Relaxed surfaces of Li2CdTiO4 (Pmn21)

Miller indices refer to the conventional cell with roughly a = 6.7 Å, b = 5.5 Å, c = 5.2 Å. A slab's termination, or an adsorbate's site, needn't be the most stable one. Unless it was free, the lattice is the bulk crystal's, which may come from another functional.

A (010) slab (4 Cd, 8 Li, 16 O and 4 Ti atoms), relaxed in r2SCAN:
32
Lattice="5.1356 0 0 0 6.7724 0 0 0 23.934" pbc="T T F"
O 3.264 1.898 7.432
O 3.264 4.875 7.432
Li 5.119 1.74 7.55
Li 5.119 5.033 7.55
O 0.764 3.386 8.12
Cd 2.662 0 8.176
Ti 2.599 3.386 8.202
O 0.443 0 8.404
O 3.009 3.386 10.006
Ti 0.036 0 10.216
O 3.366 0 10.33
Cd 0.072 3.386 10.271
Li 2.636 1.706 11.033
Li 2.636 5.066 11.033
O 0.685 1.477 11.052
O 0.685 5.296 11.052
Li 0.068 1.68 12.901
O 3.253 1.91 12.882
O 3.253 4.863 12.882
Li 0.068 5.092 12.901
O 0.798 3.386 13.604
Cd 2.64 0 13.663
Ti 2.604 3.386 13.718
O 0.441 0 13.928
O 3.011 3.386 15.53
Ti 0.031 0 15.732
O 3.332 0 15.814
Cd 0.094 3.386 15.758
Li 2.551 1.647 16.384
Li 2.551 5.126 16.384
O 0.697 1.489 16.502
O 0.697 5.284 16.502

A (120) slab (10 Cd, 20 Li, 40 O and 10 Ti atoms), relaxed in r2SCAN:
80
Lattice="5.1356 0 0 0 14.6294 0 0 0 28.3345" pbc="T T F"
O 3.271 3.741 7.37
Li 5.123 3.97 7.465
Cd 2.575 5.694 7.705
O 0.456 5.833 7.708
O 3.273 1.018 8.586
O 0.779 2.664 8.634
Ti 2.61 2.684 8.7
Li 5.126 0.931 8.768
Ti 0.048 6.681 9.314
O 3.334 6.724 9.413
O 0.699 8.291 9.534
Li 2.541 8.425 9.656
Cd 2.652 14.212 10.028
O 3.26 12.178 10.06
Li 5.116 12.372 10.099
O 0.439 14.301 10.22
O 3.019 3.439 10.336
Cd 0.093 3.554 10.61
O 0.68 5.613 10.675
Li 2.623 5.405 10.772
Li 0.048 9.264 11.061
O 3.222 9.418 11.114
O 0.773 11.11 11.267
Ti 2.592 11.115 11.349
Ti 0.036 0.374 11.891
O 3.364 0.417 12
Li 2.639 2.273 11.975
O 0.681 2.065 12.064
Li 0.069 6.127 12.442
O 3.251 5.917 12.526
Cd 2.656 7.99 12.629
O 0.449 8.085 12.828
O 3.018 11.773 13.019
O 0.683 13.957 13.23
Cd 0.087 11.874 13.262
Li 2.638 13.738 13.317
O 3.253 3.156 13.597
Li 0.066 2.962 13.704
O 0.789 4.803 13.743
Ti 2.604 4.843 13.85
Ti 0.037 8.74 14.485
O 3.357 8.78 14.591
Li 2.634 10.621 14.631
O 0.685 10.427 14.738
Li 0.07 14.474 15.017
Cd 2.654 1.709 15.073
O 3.25 14.255 15.104
O 0.451 1.81 15.316
O 3.017 5.498 15.507
Cd 0.088 5.593 15.706
O 0.683 7.666 15.809
Li 2.637 7.456 15.893
O 3.249 11.519 16.271
O 0.797 13.166 16.335
Li 0.071 11.31 16.359
Ti 2.604 13.209 16.443
Ti 0.024 2.468 16.986
O 3.34 2.473 17.067
O 0.654 4.165 17.221
Li 2.616 4.32 17.273
Li 0.055 8.178 17.563
O 3.248 7.97 17.659
Cd 2.661 10.029 17.724
O 0.451 10.144 17.998
O 3.006 13.912 18.114
Li 2.549 1.211 18.236
O 0.692 1.405 18.275
Cd 0.084 14 18.307
Li 5.108 5.158 18.678
O 3.266 5.292 18.801
O 0.766 6.859 18.921
Ti 2.616 6.902 19.02
Ti 0.043 10.899 19.635
Li 2.558 12.652 19.567
O 3.347 10.919 19.701
O 0.705 12.565 19.749
O 3.024 7.75 20.627
Cd 0.008 7.89 20.63
Li 2.555 9.613 20.87
O 0.704 9.842 20.964
